Relaxed crystal structures

Ir2PdGe (Immm), relaxed in r2SCAN:
{"group": "Immm", "cell": {"a": 2.822, "b": 4.51, "c": 9.181}, "sites": [["Ir", "4i", 0, 0, 0.2814], ["Pd", "2b", 0, 0.5, 0.5], ["Ge", "2d", 0.5, 0, 0.5]]}

Ir2PdGe (P4/mbm), relaxed in r2SCAN:
{"group": "P4/mbm", "cell": {"a": 5.33, "c": 4.087}, "sites": [["Ir", "4g", 0.1828, 0.6828, 0], ["Pd", "2b", 0, 0, 0.5], ["Ge", "2c", 0, 0.5, 0.5]]}

Ir2PdGe (P4/mmm), relaxed in r2SCAN:
{"group": "P4/mmm", "cell": {"a": 3.923, "c": 3.73}, "sites": [["Ir", "2e", 0, 0.5, 0.5], ["Pd", "1c", 0.5, 0.5, 0], ["Ge", "1a", 0, 0, 0]]}

Ir2PdGe (P21/m), relaxed in r2SCAN:
{"group": "P2_1/m", "cell": {"a": 5.508, "b": 3.846, "c": 50.385, "beta": 90.96}, "sites": [["Pd", "2e", 0.3368, 0.75, 0.0103], ["Ge", "2e", 0.7753, 0.75, 0.0198], ["Pd", "2e", 0.0407, 0.25, 0.0314], ["Pd", "2e", 0.5426, 0.25, 0.0495], ["Ge", "2e", 0.2823, 0.75, 0.0619], ["Pd", "2e", 0.8431, 0.75, 0.071], ["Pd", "2e", 0.1763, 0.25, 0.0911], ["Ge", "2e", 0.7439, 0.25, 0.1022], ["Pd", "2e", 0.479, 0.75, 0.1122], ["Pd", "2e", -0.018, 0.75, 0.1294], ["Ge", "2e", 0.2454, 0.25, 0.1435], ["Pd", "2e", 0.6962, 0.25, 0.1535], ["Pd", "2e", 0.3549, 0.75, 0.1712], ["Ge", "2e", 0.7899, 0.75, 0.1871], ["Ir", "2e", 0.0741, 0.25, 0.1973], ["Ir", "2e", 0.5698, 0.25, 0.2092], ["Ge", "2e", 0.2598, 0.75, 0.2231], ["Ge", "2e", 0.882, 0.25, 0.2448], ["Ir", "2e", 0.5765, 0.75, 0.257], ["Ir", "2e", 0.0832, 0.75, 0.2692], ["Ge", "2e", 0.3808, 0.25, 0.283], ["Ge", "2e", 0.7728, 0.75, 0.3024], ["Ir", "2e", 0.1033, 0.25, 0.3234], ["Ir", "2e", 0.6014, 0.25, 0.3266], ["Ir", "2e", 0.348, 0.75, 0.3521], ["Ir", "2e", 0.8573, 0.75, 0.3527], ["Ir", "2e", 0.1068, 0.25, 0.3785], ["Ir", "2e", 0.6046, 0.25, 0.3792], ["Ir", "2e", 0.3609, 0.75, 0.4059], ["Ir", "2e", 0.8603, 0.75, 0.4062], ["Ir", "2e", 0.1145, 0.25, 0.4327], ["Ir", "2e", 0.6147, 0.25, 0.433], ["Ir", "2e", 0.3686, 0.75, 0.4594], ["Ir", "2e", 0.8688, 0.75, 0.4596], ["Ir", "2e", 0.123, 0.25, 0.4865], ["Ir", "2e", 0.6229, 0.25, 0.4866]]}

Ir2PdGe (P21/m), relaxed in r2SCAN:
{"group": "P2_1/m", "cell": {"a": 5.524, "b": 3.876, "c": 49.192, "beta": 90.21}, "sites": [["Pd", "2e", 0.3384, 0.75, 0.0107], ["Ge", "2e", 0.7744, 0.75, 0.0198], ["Pd", "2e", 0.0367, 0.25, 0.0314], ["Pd", "2e", 0.537, 0.25, 0.0508], ["Ge", "2e", 0.2758, 0.75, 0.0629], ["Pd", "2e", 0.8381, 0.75, 0.0716], ["Pd", "2e", 0.162, 0.25, 0.0927], ["Ge", "2e", 0.7291, 0.25, 0.1031], ["Pd", "2e", 0.4654, 0.75, 0.1131], ["Pd", "2e", 0.9658, 0.75, 0.1317], ["Ge", "2e", 0.2255, 0.25, 0.1456], ["Pd", "2e", 0.6723, 0.25, 0.155], ["Pd", "2e", 0.3375, 0.75, 0.1735], ["Ge", "2e", 0.7702, 0.75, 0.1886], ["Ir", "2e", 0.0512, 0.25, 0.1995], ["Ir", "2e", 0.5483, 0.25, 0.2128], ["Ge", "2e", 0.244, 0.75, 0.2255], ["Ge", "2e", 0.8606, 0.25, 0.2472], ["Ir", "2e", 0.5565, 0.75, 0.2603], ["Ir", "2e", 0.0492, 0.75, 0.2727], ["Ge", "2e", 0.3246, 0.25, 0.2855], ["Ir", "2e", 0.7497, 0.25, 0.2991], ["Ir", "2e", 0.3869, 0.75, 0.3196], ["Ge", "2e", 0.9106, 0.75, 0.3244], ["Ir", "2e", 0.1264, 0.25, 0.3476], ["Ir", "2e", 0.6118, 0.25, 0.351], ["Ir", "2e", 0.3728, 0.75, 0.3765], ["Ir", "2e", 0.8714, 0.75, 0.3763], ["Ir", "2e", 0.1244, 0.25, 0.4036], ["Ir", "2e", 0.6231, 0.25, 0.4042], ["Ir", "2e", 0.3732, 0.75, 0.4314], ["Ir", "2e", 0.8725, 0.75, 0.4316], ["Ir", "2e", 0.124, 0.25, 0.4586], ["Ir", "2e", 0.623, 0.25, 0.459], ["Ir", "2e", 0.3752, 0.75, 0.4862], ["Ir", "2e", 0.8746, 0.75, 0.4862]]}

Ir2PdGe (Pmc21), relaxed in r2SCAN:
{"group": "Pmc2_1", "cell": {"a": 3.839, "b": 56.003, "c": 5.504}, "sites": [["Ir", "2a", 0, 0.0047, 0.5027], ["Ge", "2b", 0.5, 0.017, 0.1907], ["Ge", "2a", 0, 0.0368, 0.8129], ["Ir", "2b", 0.5, 0.0497, 0.4971], ["Ir", "2b", 0.5, 0.0592, -0.003], ["Ge", "2a", 0, 0.0706, 0.3043], ["Ge", "2b", 0.5, 0.0902, 0.6873], ["Ir", "2a", 0, 0.1029, 0], ["Ir", "2a", 0, 0.114, 0.5056], ["Ge", "2b", 0.5, 0.1229, 0.2242], ["Pd", "2b", 0.5, 0.137, 0.7923], ["Pd", "2a", 0, 0.1532, 0.1341], ["Ge", "2a", 0, 0.1618, 0.6826], ["Pd", "2b", 0.5, 0.1746, 0.4242], ["Pd", "2b", 0.5, 0.1901, 0.923], ["Ge", "2a", 0, 0.1995, 0.1879], ["Pd", "2a", 0, 0.2091, 0.6235], ["Pd", "2b", 0.5, 0.2272, 0.2939], ["Ge", "2b", 0.5, 0.2359, 0.7333], ["Pd", "2a", 0, 0.2463, 0.9987], ["Pd", "2a", 0, 0.2623, 0.4954], ["Ge", "2b", 0.5, 0.2739, 0.2356], ["Pd", "2b", 0.5, 0.2821, 0.8049], ["Pd", "2a", 0, 0.3027, 0.1677], ["Ge", "2a", 0, 0.3091, 0.6605], ["Ir", "2b", 0.5, 0.3306, 0.4031], ["Ir", "2b", 0.5, 0.3312, 0.9073], ["Ir", "2a", 0, 0.3552, 0.1566], ["Ir", "2a", 0, 0.3549, 0.6548], ["Ir", "2b", 0.5, 0.3789, 0.4067], ["Ir", "2b", 0.5, 0.3789, 0.9062], ["Ir", "2a", 0, 0.4033, 0.1557], ["Ir", "2a", 0, 0.4035, 0.6563], ["Ir", "2b", 0.5, 0.4273, 0.4056], ["Ir", "2b", 0.5, 0.4275, 0.9064], ["Ir", "2a", 0, 0.4514, 0.1561], ["Ir", "2a", 0, 0.4513, 0.656], ["Ir", "2b", 0.5, 0.4758, 0.4057], ["Ir", "2b", 0.5, 0.4758, 0.9069], ["Ir", "2a", 0, 0.5001, 0.1559]]}

Ir2PdGe (Cm), relaxed in r2SCAN:
{"group": "Cm", "cell": {"a": 112.916, "b": 3.835, "c": 5.5, "beta": 89.14}, "sites": [["Ir", "2a", 0.5006, 0, 0.985], ["Ir", "2a", 0.4993, 0, 0.4892], ["Ge", "2a", 0.01, 0, 0.3015], ["Ge", "2a", 0.5188, 0, 0.7004], ["Ir", "2a", 0.0251, 0, 0.9884], ["Ir", "2a", 0.03, 0, 0.4922], ["Ge", "2a", 0.5361, 0, 0.1816], ["Ge", "2a", 0.0462, 0, 0.7917], ["Ir", "2a", 0.5522, 0, 0.4824], ["Ir", "2a", 0.5565, 0, 0.9821], ["Ge", "2a", 0.0629, 0, 0.2914], ["Ge", "2a", 0.5728, 0, 0.6704], ["Ir", "2a", 0.079, 0, 0.9791], ["Ir", "2a", 0.0836, 0, 0.4788], ["Ge", "2a", 0.5895, 0, 0.1692], ["Ge", "2a", 0.0995, 0, 0.7824], ["Ir", "2a", 0.6062, 0, 0.4636], ["Ir", "2a", 0.6106, 0, 0.9622], ["Ge", "2a", 0.1158, 0, 0.2611], ["Ge", "2a", 0.6261, 0, 0.6496], ["Pd", "2a", 0.1321, 0, 0.9519], ["Pd", "2a", 0.1381, 0, 0.4442], ["Ge", "2a", 0.6443, 0, 0.1692], ["Pd", "2a", 0.6493, 0, 0.7221], ["Pd", "2a", 0.1578, 0, 0.0666], ["Ge", "2a", 0.1629, 0, 0.627], ["Pd", "2a", 0.6683, 0, 0.356], ["Pd", "2a", 0.6758, 0, 0.8549], ["Ge", "2a", 0.1811, 0, 0.1205], ["Pd", "2a", 0.186, 0, 0.5573], ["Pd", "2a", 0.6948, 0, 0.216], ["Ge", "2a", 0.6993, 0, 0.6577], ["Pd", "2a", 0.2051, 0, 0.9195], ["Pd", "2a", 0.2125, 0, 0.4174], ["Ge", "2a", 0.718, 0, 0.1504], ["Pd", "2a", 0.7226, 0, 0.7089], ["Pd", "2a", 0.2315, 0, 0.0416], ["Ge", "2a", 0.236, 0, 0.6009], ["Pd", "2a", 0.7414, 0, 0.3346], ["Pd", "2a", 0.7492, 0, 0.8327], ["Ge", "2a", 0.2548, 0, 0.0945], ["Pd", "2a", 0.2591, 0, 0.5339], ["Pd", "2a", 0.768, 0, 0.1975], ["Ge", "2a", 0.7728, 0, 0.634], ["Pd", "2a", 0.2778, 0, 0.9001], ["Pd", "2a", 0.2855, 0, 0.3921], ["Ge", "2a", 0.7915, 0, 0.1295], ["Pd", "2a", 0.7957, 0, 0.6949], ["Pd", "2a", 0.3057, 0, 0.0594], ["Ge", "2a", 0.3091, 0, 0.5507], ["Ir", "2a", 0.8197, 0, 0.2938], ["Ir", "2a", 0.82, 0, 0.7979], ["Ir", "2a", 0.3319, 0, 0.043], ["Ir", "2a", 0.3318, 0, 0.5416], ["Ir", "2a", 0.8437, 0, 0.2897], ["Ir", "2a", 0.8437, 0, 0.7893], ["Ir", "2a", 0.3558, 0, 0.0351], ["Ir", "2a", 0.3559, 0, 0.5356], ["Ir", "2a", 0.8677, 0, 0.2812], ["Ir", "2a", 0.8678, 0, 0.7822], ["Ir", "2a", 0.3797, 0, 0.0281], ["Ir", "2a", 0.3796, 0, 0.5281], ["Ir", "2a", 0.8917, 0, 0.2741], ["Ir", "2a", 0.8918, 0, 0.7746], ["Ir", "2a", 0.4038, 0, 0.0208], ["Ir", "2a", 0.4038, 0, 0.5205], ["Ir", "2a", 0.9158, 0, 0.2669], ["Ir", "2a", 0.9158, 0, 0.767], ["Ir", "2a", 0.4278, 0, 0.0131], ["Ir", "2a", 0.4278, 0, 0.5133], ["Ir", "2a", 0.9399, 0, 0.2596], ["Ir", "2a", 0.94, 0, 0.7596], ["Ir", "2a", 0.4518, 0, 0.0059], ["Ir", "2a", 0.4518, 0, 0.5057], ["Ir", "2a", 0.9637, 0, 0.2521], ["Ir", "2a", 0.9638, 0, 0.7522], ["Ir", "2a", 0.476, 0, 0.9984], ["Ir", "2a", 0.4758, 0, 0.5002], ["Ir", "2a", 0.9876, 0, 0.2404], ["Ir", "2a", 0.9878, 0, 0.7489]]}

Ir2PdGe (Cmcm), relaxed in r2SCAN:
{"group": "Cmcm", "cell": {"a": 3.861, "b": 16.541, "c": 3.945}, "sites": [["Ge", "4c", 0, 0.1538, 0.25], ["Pd", "4c", 0, 0.7526, 0.25], ["Ir", "4c", 0, 0.5536, 0.25], ["Ir", "4c", 0, 0.9409, 0.25]]}

Ir2PdGe (I4/mcm), relaxed in r2SCAN:
{"group": "I4/mcm", "cell": {"a": 5.348, "c": 8.099}, "sites": [["Ir", "8h", 0.1848, 0.6848, 0], ["Pd", "4a", 0, 0, 0.25], ["Ge", "4b", 0, 0.5, 0.25]]}

Ir2PdGe (Cm), relaxed in r2SCAN:
{"group": "Cm", "cell": {"a": 22.938, "b": 3.84, "c": 5.476, "beta": 85.94}, "sites": [["Ir", "2a", 0.503, 0, 0.984], ["Ir", "2a", 0.4984, 0, 0.4898], ["Ge", "2a", 0.0468, 0, 0.2714], ["Ge", "2a", 0.5898, 0, 0.684], ["Pd", "2a", 0.1219, 0, 0.9414], ["Pd", "2a", 0.1507, 0, 0.4272], ["Ge", "2a", 0.6911, 0, 0.1695], ["Pd", "2a", 0.7039, 0, 0.7066], ["Pd", "2a", 0.2532, 0, 0.0381], ["Ge", "2a", 0.2703, 0, 0.558], ["Ir", "2a", 0.8115, 0, 0.2939], ["Ir", "2a", 0.8241, 0, 0.7949], ["Ir", "2a", 0.3819, 0, 0.0266], ["Ir", "2a", 0.3808, 0, 0.522], ["Ir", "2a", 0.9379, 0, 0.2532], ["Ir", "2a", 0.9393, 0, 0.7594]]}

Ir2PdGe (P21/m), relaxed in r2SCAN:
{"group": "P2_1/m", "cell": {"a": 6.108, "b": 3.857, "c": 20.476, "beta": 91.39}, "sites": [["Ir", "2e", 0.0368, 0.25, 0.2367], ["Ir", "2e", 0.1311, 0.25, 0.3705], ["Ir", "2e", 0.1658, 0.25, 0.6633], ["Ir", "2e", 0.3516, 0.25, 0.4851], ["Ir", "2e", 0.5637, 0.25, 0.6026], ["Ir", "2e", 0.6562, 0.25, 0.1565], ["Ir", "2e", 0.7435, 0.25, 0.4244], ["Ir", "2e", 0.9505, 0.25, 0.5421], ["Pd", "2e", -0.0005, 0.25, 0.8764], ["Pd", "2e", 0.1479, 0.25, 0.0242], ["Pd", "2e", 0.5138, 0.25, 0.2915], ["Pd", "2e", 0.5427, 0.25, 0.935], ["Ge", "2e", 0.2684, 0.25, 0.1432], ["Ge", "2e", 0.2791, 0.25, 0.777], ["Ge", "2e", 0.747, 0.25, 0.0448], ["Ge", "2e", 0.7724, 0.25, 0.7116]]}
